Relaxed surfaces of GeFe2O5 (P2/m)

Miller indices refer to the conventional cell with roughly a = 7.8 Å, b = 6.1 Å, c = 8.0 Å, beta = 90.5°. A slab's termination, or an adsorbate's site, needn't be the most stable one. Unless it was free, the lattice is the bulk crystal's, which may come from another functional.

A (100) slab (32 Fe, 16 Ge and 80 O atoms), relaxed in r2SCAN with the first 52 atoms held:
128
Lattice="6.1755 0 0 0 16.1482 0 0 0 28.1924" pbc="T T F"
O 0 7.409 11.133
O 3.088 7.433 11.084
O 0 15.483 11.133
O 3.088 15.507 11.084
O 1.549 1.548 11.21
O 4.627 1.548 11.21
O 1.549 9.622 11.21
O 4.627 9.622 11.21
Ge 1.483 0 12.16
Ge 4.692 0 12.16
O 0 4.037 12.16
O 3.088 4.037 12.16
Ge 1.483 8.074 12.16
Ge 4.692 8.074 12.16
O 0 12.111 12.16
O 3.088 12.111 12.16
O 1.549 6.526 13.11
O 4.627 6.526 13.11
O 1.549 14.6 13.11
O 4.627 14.6 13.11
O 3.088 0.641 13.236
O 0 0.665 13.188
O 0 8.739 13.188
O 3.088 8.715 13.236
Fe 0 5.388 13.299
Fe 3.088 5.393 13.285
Fe 0 13.462 13.299
Fe 3.088 13.467 13.285
Ge 3.088 1.313 14.894
Fe 0 1.376 14.948
Ge 3.088 9.387 14.894
Fe 0 9.45 14.948
O 1.647 2.292 15.012
O 4.528 2.292 15.012
O 0 4.761 15.025
O 3.088 4.769 14.999
O 1.647 10.366 15.012
O 4.528 10.366 15.012
O 0 12.835 15.025
O 3.088 12.843 14.999
O 0 0.036 16.072
O 3.088 0.036 16.072
Fe 1.575 4.073 16.072
Fe 4.6 4.073 16.072
O 0 8.11 16.072
O 3.088 8.11 16.072
Fe 1.575 12.147 16.072
Fe 4.6 12.147 16.072
O 0 3.386 17.119
O 3.088 3.378 17.145
O 0 11.46 17.119
O 3.088 11.452 17.145
O 1.642 2.305 7.111
O 4.534 2.305 7.111
O 1.642 10.379 7.111
O 4.534 10.379 7.111
O 3.088 4.893 7.233
O 3.088 12.967 7.233
O 0 5.268 7.545
O 0 13.342 7.545
Fe 0 1.721 7.831
Fe 0 9.796 7.831
Ge 3.088 1.75 7.932
Ge 3.088 9.824 7.932
Fe 1.542 4.296 8.022
Fe 4.634 4.296 8.022
Fe 1.542 12.37 8.021
Fe 4.633 12.37 8.021
O 3.088 0.05 8.311
O 3.088 8.124 8.311
O 0 0.092 8.41
O 0 8.166 8.41
O 3.088 3.011 9.221
O 0 3.182 9.17
Fe 0 6.602 9.213
O 3.088 11.086 9.221
O 0 11.256 9.17
Fe 0 14.676 9.213
Ge 3.088 6.781 9.45
Ge 3.088 14.855 9.45
O 1.692 5.753 9.466
O 4.484 5.753 9.466
O 1.692 13.827 9.465
O 4.484 13.827 9.465
Fe 0 2.695 11.008
Fe 0 10.769 11.008
Fe 3.088 2.655 11.092
Fe 3.088 10.729 11.092
O 1.617 5.848 17.095
O 4.559 5.848 17.095
O 1.617 13.923 17.095
O 4.559 13.923 17.095
Ge 3.088 6.807 17.218
Ge 3.088 14.881 17.218
Fe 0 6.853 17.292
Fe 0 14.927 17.292
Fe 0 2.821 18.845
Fe 0 10.895 18.845
Fe 3.088 2.78 18.871
O 3.088 7.325 18.903
Fe 3.088 10.854 18.871
O 3.088 15.399 18.903
O 1.525 1.662 19.052
O 4.65 1.662 19.052
O 0 7.405 19.087
O 1.525 9.737 19.053
O 4.65 9.737 19.053
O 0 15.479 19.087
O 3.088 4.231 19.911
O 0 4.281 19.874
O 3.088 12.306 19.911
O 0 12.355 19.874
Fe 3.088 5.933 20.278
Fe 3.088 14.007 20.278
Ge 1.509 0.448 20.409
Ge 4.666 0.448 20.409
Fe 0 5.956 20.356
Ge 1.509 8.522 20.409
Ge 4.666 8.522 20.409
Fe 0 14.03 20.356
O 3.088 0.98 21.09
O 1.573 6.789 21.066
O 4.603 6.789 21.066
O 3.088 9.054 21.09
O 1.573 14.864 21.066
O 4.603 14.864 21.066
O 0 1.001 21.207
O 0 9.074 21.207

A (101) slab (16 Fe, 8 Ge and 40 O atoms), relaxed in r2SCAN with the first 24 atoms held:
64
Lattice="6.1755 0 0 0 11.2951 0 0 0 25.3253" pbc="T T F"
O 1.549 5.93 10.905
O 4.627 5.93 10.905
O 0 10.89 11.432
O 3.088 10.878 11.407
Fe 0 2.548 11.606
Ge 3.088 2.632 11.6
O 1.647 1.843 12.193
O 4.528 1.843 12.193
O 3.088 4.264 12.331
O 0 4.28 12.382
Ge 1.483 5.472 12.663
Ge 4.692 5.472 12.663
Fe 1.575 11.119 12.663
Fe 4.6 11.119 12.663
O 0 6.663 12.943
O 3.088 6.679 12.994
O 1.647 9.1 13.132
O 4.528 9.1 13.132
Ge 3.088 8.312 13.725
Fe 0 8.395 13.72
O 0 0.053 13.894
O 3.088 0.065 13.918
O 1.549 5.013 14.42
O 4.627 5.013 14.42
O 5.999 1.531 7.255
O 1.914 3.198 7.396
O 4.331 3.813 7.917
Fe 6.168 3.227 8.037
Fe 2.452 5.021 7.966
Ge 3.222 2.497 8.334
O 0.618 5.115 8.396
O 3.747 0.893 8.533
O 3.219 6.485 8.5
Ge 5.803 0.568 8.693
O 1.247 11.03 9.001
O 5.009 10.315 9.087
Fe 3.09 10.509 9.586
O 5.942 7.941 9.726
O 5.994 2.193 9.753
Fe 6.158 6.199 9.801
O 2.735 3.054 9.963
O 2.41 8.764 10.002
Fe 0.425 9.566 10.06
Fe 3.076 7.061 10.193
Fe 3.099 3.882 15.132
Fe 5.751 1.377 15.265
O 3.765 2.179 15.323
O 3.44 7.89 15.362
Fe 0.017 4.744 15.524
O 0.234 3.002 15.6
O 0.181 8.75 15.573
Fe 3.086 0.434 15.739
O 1.167 0.628 16.238
O 4.928 11.208 16.324
Ge 0.373 10.375 16.633
O 2.956 4.458 16.825
O 2.429 10.05 16.793
O 5.557 5.828 16.929
Ge 2.953 8.446 16.992
Fe 0.008 7.716 17.288
Fe 3.724 5.922 17.359
O 1.845 7.13 17.409
O 4.262 7.745 17.929
O 0.176 9.412 18.07

A (001) slab (32 Fe, 16 Ge and 80 O atoms), relaxed in r2SCAN with the first 64 atoms held:
128
Lattice="6.1755 0 0 0 15.648 0 0 0 30.9964" pbc="T T F"
O 1.647 4.951 11.601
O 4.528 4.951 11.601
O 1.647 12.775 11.601
O 4.528 12.775 11.601
Fe 0 1.113 12.032
Fe 3.088 1.1 12.027
Fe 0 8.937 12.032
Fe 3.088 8.924 12.027
O 0 2.834 12.675
O 3.088 2.808 12.667
O 3.088 10.632 12.667
O 0 10.658 12.675
Fe 1.575 3.875 13.372
Fe 4.6 3.875 13.372
O 0 7.787 13.372
O 3.088 7.787 13.372
Fe 1.575 11.699 13.372
Fe 4.6 11.699 13.372
O 0 15.611 13.372
O 3.088 15.611 13.372
O 0 4.915 14.069
O 3.088 4.941 14.078
O 0 12.739 14.069
O 3.088 12.765 14.078
Fe 0 6.636 14.712
Fe 3.088 6.649 14.717
Fe 0 14.46 14.712
Fe 3.088 14.473 14.717
O 1.647 2.798 15.144
O 4.528 2.798 15.144
O 1.647 10.622 15.144
O 4.528 10.622 15.144
O 1.549 6.814 15.853
O 4.627 6.814 15.853
O 1.549 14.638 15.853
O 4.627 14.638 15.853
Fe 0 2.725 16.059
Ge 3.088 2.67 16.122
Fe 0 10.549 16.059
Ge 3.088 10.494 16.122
O 0 0.959 16.754
O 3.088 1.007 16.778
O 0 8.783 16.754
O 3.088 8.831 16.778
O 0 3.837 17.409
O 3.088 3.837 17.409
Ge 1.483 7.749 17.409
Ge 4.692 7.749 17.409
O 0 11.661 17.409
O 3.088 11.661 17.409
Ge 1.483 15.573 17.409
Ge 4.692 15.573 17.409
O 3.088 6.667 18.04
O 3.088 14.491 18.04
O 0 6.716 18.065
O 0 14.54 18.065
Ge 3.088 5.004 18.696
Ge 3.088 12.828 18.696
Fe 0 4.949 18.76
Fe 0 12.773 18.76
O 1.549 0.861 18.966
O 4.627 0.861 18.966
O 1.549 8.685 18.966
O 4.627 8.685 18.966
O 1.646 2.834 7.148
O 4.53 2.834 7.148
O 1.645 10.658 7.148
O 4.53 10.658 7.148
Ge 3.088 2.595 8.04
Fe 0 2.653 7.952
Ge 3.088 10.419 8.04
Fe 0 10.477 7.952
O 0 0.747 8.505
O 0 8.571 8.505
O 3.088 0.796 8.572
O 3.088 8.62 8.572
Ge 1.482 7.701 9.346
Ge 4.693 7.701 9.346
Ge 1.482 15.525 9.346
Ge 4.693 15.525 9.346
O 0 3.512 9.508
O 0 11.336 9.508
O 3.088 3.468 9.589
O 3.088 6.438 9.623
O 3.088 11.292 9.589
O 3.088 14.262 9.623
O 0 6.493 9.662
O 0 14.317 9.662
Ge 3.088 4.882 10.592
Ge 3.088 12.706 10.592
Fe 0 4.811 10.671
Fe 0 12.636 10.671
O 1.539 0.738 10.909
O 4.636 0.738 10.909
O 1.539 8.562 10.909
O 4.636 8.562 10.909
O 1.653 4.791 19.674
O 4.522 4.791 19.674
O 1.653 12.615 19.674
O 4.522 12.615 19.674
Fe 3.088 0.908 20.145
Fe 0 0.952 20.124
Fe 3.088 8.732 20.145
Fe 0 8.776 20.124
O 0 2.627 20.885
O 0 10.451 20.885
O 3.088 2.554 20.967
O 3.088 10.378 20.967
O 3.088 7.373 21.267
O 0 7.475 21.308
O 3.088 15.197 21.267
O 0 15.299 21.308
Fe 1.564 3.78 21.42
Fe 4.612 3.78 21.42
Fe 1.564 11.604 21.42
Fe 4.612 11.604 21.42
O 0 4.725 22.155
O 3.088 4.672 22.25
O 0 12.549 22.155
O 3.088 12.496 22.25
Fe 0 6.493 22.782
Fe 3.088 6.468 22.792
Fe 0 14.317 22.782
Fe 3.088 14.292 22.792
O 1.544 6.688 23.653
O 4.632 6.688 23.653
O 1.544 14.512 23.653
O 4.632 14.512 23.653

A (10-1) slab (16 Fe, 8 Ge and 40 O atoms), relaxed in r2SCAN with the first 28 atoms held:
64
Lattice="6.1755 0 0 0 11.1908 0 0 0 24.6437" pbc="T T F"
O 1.647 6.483 10.291
O 4.528 6.483 10.291
Fe 0 7.093 10.977
O 0 3.242 11.11
O 3.088 3.242 11.11
Ge 3.088 7.101 11.06
O 0 8.837 11.11
O 3.088 8.837 11.11
Fe 0 10.582 11.243
Ge 3.088 10.574 11.16
O 1.647 0 11.929
O 4.528 0 11.929
O 0 6.371 12.733
O 3.088 6.422 12.715
Fe 0 3.412 12.868
Fe 3.088 3.425 12.862
O 1.549 4.358 13.53
O 4.627 4.358 13.53
O 0 1.756 13.664
O 3.088 1.78 13.652
Fe 1.575 0.533 13.932
Fe 4.6 0.533 13.932
Ge 1.483 6.128 13.932
Ge 4.692 6.128 13.932
O 0 10.5 14.2
O 3.088 10.476 14.213
O 1.549 7.899 14.335
O 4.627 7.899 14.335
O 2.95 0.954 7.033
O 6.11 0.998 6.985
O 1.513 9.925 7.391
O 4.629 9.996 7.511
Ge 4.538 0.637 7.742
Ge 1.407 0.54 7.937
O 3.075 7.33 8.053
O 6.16 7.361 8.238
Fe 3.049 9.158 8.191
Fe 0.005 9.2 8.316
O 3.069 4.764 8.436
Fe 1.544 6.028 8.354
Fe 4.596 6.035 8.355
O 6.147 4.8 8.484
O 1.489 2.099 8.913
O 4.58 2.051 8.903
Fe 3.04 3.121 9.33
Fe 6.119 3.131 9.337
O 3.079 10.83 9.419
O 0.215 10.877 9.362
Fe 3.126 8.824 15.008
Fe 6.132 8.84 14.98
O 3.099 5.899 15.087
O 6.171 5.881 15.114
Ge 3.084 2.168 15.729
O 1.658 1.204 15.882
O 4.517 1.22 15.878
Fe 0.001 2.114 15.982
O 3.073 3.612 16.616
O 3.936 8.987 16.691
O 5.34 9.019 16.672
Ge 3.092 5.4 16.827
O 0.027 3.579 16.888
Fe 0.002 5.355 16.991
O 1.651 5.976 17.533
O 4.528 5.892 17.595
